Relaxed surfaces of TiSiNi6 (Fm-3m)

Miller indices refer to the conventional cell with roughly a = 7.0 Å. A slab's termination, or an adsorbate's site, needn't be the most stable one. Unless it was free, the lattice is the bulk crystal's, which may come from another functional.

A (111) slab (18 Ni, 3 Si and 3 Ti atoms), relaxed in r2SCAN with the first 8 atoms held:
24
Lattice="4.9735 0 0 -2.4867 4.3072 0 0 0 24.8521" pbc="T T F"
Ni 0 1.436 11.411
Si 2.487 1.436 11.411
Ni -1.243 3.589 11.411
Ni 1.243 3.589 11.411
Ni 1.243 0.718 13.441
Ni 3.73 0.718 13.441
Ti 0 2.871 13.441
Ni 2.487 2.871 13.441
Ni 1.249 0.721 7.352
Ni 3.724 0.721 7.352
Ni 2.487 2.864 7.352
Si 0 2.871 7.479
Ti 0 0 9.277
Ni 2.487 0.013 9.406
Ni 1.254 2.147 9.406
Ni 3.719 2.147 9.406
Si 0 0 15.447
Ni 2.487 0.014 15.476
Ni 1.255 2.147 15.476
Ni 3.718 2.147 15.476
Ni 0 1.401 17.417
Ni -1.274 3.607 17.417
Ni 1.274 3.607 17.417
Ti 2.487 1.436 17.623

A (331) slab (42 Ni, 7 Si and 7 Ti atoms), relaxed in r2SCAN with the first 24 atoms held:
56
Lattice="4.9735 0 0 2.4867 10.8394 0 0 0 25.1885" pbc="T T F"
Ti 2.487 3.993 10.577
Ni 4.973 3.993 10.577
Ni 3.73 9.413 10.577
Ni 6.217 9.413 10.577
Si 2.487 0.57 11.384
Ni 4.973 0.57 11.384
Ni 3.73 5.99 11.384
Ni 6.217 5.99 11.384
Ni 1.243 2.567 12.191
Ni 3.73 2.567 12.191
Ni 2.487 7.987 12.191
Ti 4.973 7.987 12.191
Ni 2.487 4.564 12.998
Si 4.973 4.564 12.998
Ni 3.73 9.984 12.998
Ni 6.217 9.984 12.998
Ni 2.487 1.141 13.804
Ti 4.973 1.141 13.804
Ni 3.73 6.561 13.804
Ni 6.217 6.561 13.804
Ni 1.243 3.138 14.611
Ni 3.73 3.138 14.611
Si 2.487 8.557 14.611
Ni 4.973 8.557 14.611
Ti 4.973 6.863 7.364
Ni 1.234 1.571 7.462
Ni 3.739 1.571 7.462
Ni 2.487 6.891 7.565
Ni 2.487 3.48 8.209
Ni 3.729 8.806 8.198
Ni 6.218 8.806 8.198
Si 4.973 3.401 8.317
Ti 4.973 0.004 8.817
Ni 3.76 5.388 8.896
Ni 6.187 5.388 8.896
Ni 4.973 10.838 8.942
Ni 4.973 7.381 9.736
Ni 1.253 1.966 9.818
Ni 3.72 1.966 9.818
Si 2.487 7.441 9.827
Ni 4.973 5.111 15.315
Ni 3.741 10.539 15.403
Ni 6.206 10.539 15.403
Ti 2.487 5.104 15.553
Si 2.487 1.74 16.19
Ni 4.973 1.73 16.187
Ni 3.741 7.172 16.259
Ni 6.206 7.172 16.259
Ni 2.487 9.137 16.961
Ni 1.24 3.645 17.052
Ni 3.733 3.645 17.052
Ti 4.973 9.178 17.146
Si 4.973 5.59 17.525
Ni 1.26 0.348 17.685
Ni 3.713 0.348 17.685
Ni 2.487 5.7 17.779

A (110) slab (30 Ni, 5 Si and 5 Ti atoms), relaxed in r2SCAN with the first 16 atoms held:
40
Lattice="4.9735 0 0 0 7.0336 0 0 0 25.8903" pbc="T T F"
Ni 0 0 11.08
Si 2.487 0 11.08
Ni 0 3.517 11.08
Ti 2.487 3.517 11.08
Ni 1.243 1.758 12.323
Ni 3.73 1.758 12.323
Ni 1.243 5.275 12.323
Ni 3.73 5.275 12.323
Ti 0 0 13.567
Ni 2.487 0 13.567
Si 0 3.517 13.567
Ni 2.487 3.517 13.567
Ni 1.243 1.758 14.81
Ni 3.73 1.758 14.81
Ni 1.243 5.275 14.81
Ni 3.73 5.275 14.81
Ni 1.231 1.889 7.465
Ni 3.742 1.889 7.465
Ni 1.231 5.145 7.465
Ni 3.742 5.145 7.465
Ti 0 0 8.408
Ni 2.487 0 8.509
Si 0 3.517 8.668
Ni 2.487 3.517 8.691
Ni 1.248 1.71 9.86
Ni 3.726 1.71 9.86
Ni 1.248 5.324 9.86
Ni 3.726 5.324 9.86
Ni 0 3.517 15.95
Si 2.487 0 15.953
Ni 0 0 16.132
Ti 2.487 3.517 16.101
Ni 1.224 1.756 17.355
Ni 3.75 1.756 17.355
Ni 1.224 5.278 17.355
Ni 3.75 5.278 17.355
Si 0 3.517 18.228
Ni 2.487 0 18.291
Ti 0 0 18.54
Ni 2.487 3.517 18.474

A (211) slab (48 Ni, 8 Si and 8 Ti atoms), relaxed in r2SCAN with the first 20 atoms held:
64
Lattice="4.9735 0 0 0 12.1825 0 0 0 26.1857" pbc="T T F"
Ni 0 0 11.657
Ti 2.487 0 11.657
Ni 0 6.091 11.657
Si 2.487 6.091 11.657
Ni 1.243 4.061 12.375
Ni 3.73 4.061 12.375
Ni 1.243 10.152 12.375
Ni 3.73 10.152 12.375
Si 0 2.03 13.093
Ni 2.487 2.03 13.093
Ti 0 8.122 13.093
Ni 2.487 8.122 13.093
Ni 1.243 0 13.811
Ni 3.73 0 13.811
Ni 1.243 6.091 13.811
Ni 3.73 6.091 13.811
Ni 0 4.061 14.529
Ti 2.487 4.061 14.529
Ni 0 10.152 14.529
Si 2.487 10.152 14.529
Ti 0 12.106 7.331
Ni 2.487 0.16 7.538
Ni 1.222 10.207 8.122
Ni 3.751 10.207 8.122
Ni 1.267 3.944 8.179
Ni 3.706 3.944 8.179
Ni 0 1.92 8.649
Ti 2.487 8.075 8.66
Ni 0 8.23 8.841
Si 2.487 2.063 8.895
Ni 1.224 0.002 9.538
Ni 3.75 0.002 9.538
Ni 1.258 6.124 9.481
Ni 3.715 6.124 9.481
Ti 0 4.082 10.141
Ni 2.487 10.121 10.213
Si 0 10.151 10.243
Ni 2.487 4.12 10.261
Ni 1.236 2.04 10.943
Ni 3.737 2.04 10.943
Ni 1.261 8.103 10.924
Ni 3.712 8.103 10.924
Ni 1.231 2.033 15.2
Ni 3.742 2.033 15.2
Ni 1.243 8.109 15.297
Ni 3.73 8.109 15.297
Ni 2.487 0.012 15.93
Si 0 6.066 15.905
Ni 2.487 6.067 15.934
Ti 0 0.04 16.035
Ni 1.278 10.164 16.617
Ni 3.696 10.164 16.617
Ni 1.266 4.034 16.706
Ni 3.708 4.034 16.706
Si 2.487 2.045 17.253
Ni 0 2.069 17.375
Ti 2.487 8.089 17.555
Ni 0 8.276 17.564
Ni 1.197 6.15 17.915
Ni 3.777 6.15 17.915
Ni 1.257 0.117 18.09
Ni 3.716 0.117 18.09
Si 0 10.386 18.541
Ni 2.487 10.267 18.699
